Relaxed surfaces of BaAu3Si (I4mm)

Miller indices refer to the conventional cell with roughly a = 4.7 Å, c = 10.2 Å. A slab's termination, or an adsorbate's site, needn't be the most stable one. Unless it was free, the lattice is the bulk crystal's, which may come from another functional.

A (112) slab (9 Au, 3 Ba and 3 Si atoms), relaxed in RPBE with the first 9 atoms held:
15
Lattice="6.2214 0 0 0 6.7781 0 0 0 22.845" pbc="T T F"
Au 3.585 0 6.862
Ba 4.445 3.389 7.095
Au 1.229 1.784 7.192
Au 1.229 4.994 7.192
Si 5.796 0 7.914
Au 1.776 3.389 9.492
Au 5.521 1.695 9.904
Au 5.521 5.084 9.904
Ba 2.52 0 9.975
Si 3.888 3.389 10.8
Au 5.961 0 12.313
Au 3.167 1.882 12.735
Au 3.167 4.897 12.735
Ba 0.218 3.389 13.059
Si 1.83 0 13.576

A (112) slab (9 Au, 3 Ba and 3 Si atoms), relaxed in RPBE with the first 6 atoms held:
15
Lattice="6.2214 0 0 0 6.7781 0 0 0 22.845" pbc="T T F"
Si 1.803 0 6.752
Ba 0.217 3.389 7.277
Au 3.16 1.869 7.582
Au 3.16 4.909 7.582
Au 5.945 0 8.029
Si 3.871 3.389 9.492
Ba 2.357 0 10.36
Au 5.393 1.66 10.491
Au 5.393 5.119 10.491
Au 1.735 3.389 10.687
Si 5.675 0 12.514
Au 1.051 1.891 13.082
Au 1.051 4.887 13.082
Ba 4.248 3.389 13.287
Au 3.405 0 13.467

A (112) slab with H added as an adsorbate (9 Au, 3 Ba, 1 H and 3 Si atoms), relaxed in RPBE with the first 9 atoms held:
16
Lattice="6.2214 0 0 0 6.7781 0 0 0 22.845" pbc="T T F"
Au 3.585 0 6.862
Ba 4.445 3.389 7.095
Au 1.229 1.784 7.192
Au 1.229 4.994 7.192
Si 5.796 0 7.914
Au 1.776 3.389 9.492
Au 5.521 1.695 9.904
Au 5.521 5.084 9.904
Ba 2.52 0 9.975
Si 3.899 3.39 10.733
Au 6.026 0.001 12.329
Au 3.313 1.898 12.717
Au 3.313 4.88 12.718
Ba 0.325 3.389 12.924
Si 1.985 0 13.497
H 1.715 0.001 14.994

A (112) slab with H added as an adsorbate (9 Au, 3 Ba, 1 H and 3 Si atoms), relaxed in RPBE with the first 6 atoms held:
16
Lattice="6.2214 0 0 0 6.7781 0 0 0 22.845" pbc="T T F"
Si 1.803 0 6.752
Ba 0.217 3.389 7.277
Au 3.16 1.869 7.582
Au 3.16 4.909 7.582
Au 5.945 0 8.029
Si 3.871 3.389 9.492
Au 5.336 1.598 10.44
Ba 2.387 6.735 10.399
Au 1.798 3.386 10.742
Au 5.47 4.859 10.707
Si 5.626 0.005 12.438
Au 0.894 1.938 13.04
Au 0.955 4.871 13.135
Ba 4.13 3.122 13.416
Au 3.56 6.382 13.649
H 2.243 5.383 14.375

A (112) slab with OH added as an adsorbate (9 Au, 3 Ba, 1 H, 1 O and 3 Si atoms), relaxed in RPBE with the first 9 atoms held:
17
Lattice="6.2214 0 0 0 6.7781 0 0 0 22.845" pbc="T T F"
Au 3.585 0 6.862
Ba 4.445 3.389 7.095
Au 1.229 1.784 7.192
Au 1.229 4.994 7.192
Si 5.796 0 7.914
Au 1.776 3.389 9.492
Au 5.521 1.695 9.904
Au 5.521 5.084 9.904
Ba 2.52 0 9.975
Si 3.897 3.388 10.738
Au 6.033 0.002 12.334
Au 3.351 1.856 12.707
Au 3.352 4.922 12.704
Ba 0.362 3.389 12.912
Si 1.978 6.777 13.521
O 1.59 6.767 15.196
H 2.381 6.746 15.758

A (112) slab with OH added as an adsorbate (9 Au, 3 Ba, 1 H, 1 O and 3 Si atoms), relaxed in RPBE with the first 9 atoms held:
17
Lattice="6.2214 0 0 0 6.7781 0 0 0 22.845" pbc="T T F"
Au 3.585 0 6.862
Ba 4.445 3.389 7.095
Au 1.229 1.784 7.192
Au 1.229 4.994 7.192
Si 5.796 0 7.914
Au 1.776 3.389 9.492
Au 5.521 1.695 9.904
Au 5.521 5.084 9.904
Ba 2.52 0 9.975
Si 3.865 3.391 10.856
Au 3.988 1.532 12.494
Au 3.984 5.253 12.495
Au 0.199 0.005 12.723
Ba 0.89 3.394 12.77
Si 2.433 0.007 13.601
O 2.442 6.777 15.308
H 1.551 0.015 15.693
